Relaxed surfaces of SnSr3Te4 (Cmmm)

Miller indices refer to the conventional cell with roughly a = 13.2 Å, b = 9.4 Å, c = 4.7 Å. A slab's termination, or an adsorbate's site, needn't be the most stable one. Unless it was free, the lattice is the bulk crystal's, which may come from another functional.

A (021) slab (4 Sn, 12 Sr and 16 Te atoms), relaxed in r2SCAN:
32
Lattice="9.3941 0 0 -0.0043 9.3941 0 0 0 25.4591" pbc="T T F"
Te 9.376 4.726 7.663
Te 4.722 9.378 7.663
Te 9.356 9.361 7.724
Sr 2.342 2.343 7.831
Sr 7.046 2.357 7.838
Te 4.689 4.691 7.817
Sr 2.353 7.047 7.838
Sn 7.133 7.137 7.97
Sn 4.594 4.596 10.851
Sr 0.036 0.036 11.046
Sr 4.702 0.021 11.004
Sr 0.019 4.702 11.004
Te 7.062 7.065 10.959
Te 2.406 2.407 11.075
Te 7.024 2.39 11.098
Te 2.386 7.025 11.098
Te 4.68 0.045 14.361
Te 0.042 4.68 14.361
Te 4.661 4.663 14.384
Sr 7.031 7.034 14.413
Te 0.005 0.005 14.5
Sr 7.048 2.368 14.455
Sr 2.365 7.049 14.455
Sn 2.473 2.474 14.608
Sn 9.323 9.328 17.489
Sr 4.713 0.023 17.621
Te 2.378 2.379 17.642
Sr 0.021 4.713 17.621
Sr 4.725 4.727 17.628
Te 7.1 7.103 17.736
Te 7.085 2.344 17.796
Te 2.341 7.086 17.796

A (100) slab (2 Sn, 6 Sr and 8 Te atoms), relaxed in r2SCAN with the first 8 atoms held:
16
Lattice="4.6911 0 0 0 9.4017 0 0 0 25.4158" pbc="T T F"
Sr 0 0 11.072
Te 2.346 2.419 11.072
Sn 0 4.701 11.072
Te 2.346 6.982 11.072
Te 0 4.701 14.344
Te 0 0 14.443
Sr 2.346 2.35 14.394
Sr 2.346 7.051 14.394
Te 0 0 7.687
Sr 2.346 2.354 7.842
Te 0 4.701 7.773
Sr 2.346 7.048 7.842
Sn 0 0 17.495
Sr 0 4.701 17.623
Te 2.346 2.293 17.682
Te 2.346 7.109 17.682

A (421) slab (5 Sn, 15 Sr and 20 Te atoms), relaxed in r2SCAN with the first 16 atoms held:
40
Lattice="9.3941 0 0 -0.0196 13.2822 0 0 0 27.2121" pbc="T T F"
Sr 2.34 3.31 12.432
Sr 7.037 3.31 12.432
Te 2.371 6.631 12.397
Te 6.998 6.68 12.397
Sr 2.331 9.951 12.432
Sn 7.028 9.951 12.432
Te 7.057 13.223 12.466
Te 2.291 13.272 12.466
Te 4.713 9.948 14.745
Te 9.341 9.997 14.746
Te 0.025 3.258 14.814
Te 4.653 3.307 14.815
Sr 4.683 6.627 14.78
Sr 9.38 6.627 14.78
Sr 4.673 13.268 14.78
Sn 9.37 13.268 14.78
Te 2.331 0.023 7.797
Te 2.277 6.824 7.824
Sn 2.356 3.042 8.148
Sr 2.28 10.036 8.067
Te 0.027 3.303 10.021
Te 4.606 3.265 10.011
Sn 4.236 6.819 9.969
Sr 9.369 6.675 10.119
Te 4.73 9.91 10.135
Te 9.234 9.988 10.157
Sr 0.053 13.272 10.165
Sr 4.56 13.256 10.168
Te 2.252 0.013 17.01
Te 7.053 13.266 17.05
Sn 1.953 3.311 17.136
Sr 7.038 3.315 17.07
Te 2.33 6.579 17.116
Sr 2.192 9.936 17.054
Sr 7.142 9.941 17.074
Te 6.987 6.632 17.157
Sr 9.381 6.659 19.232
Sr 9.368 13.234 19.209
Te 9.364 3.296 19.43
Te -0.007 9.954 19.523
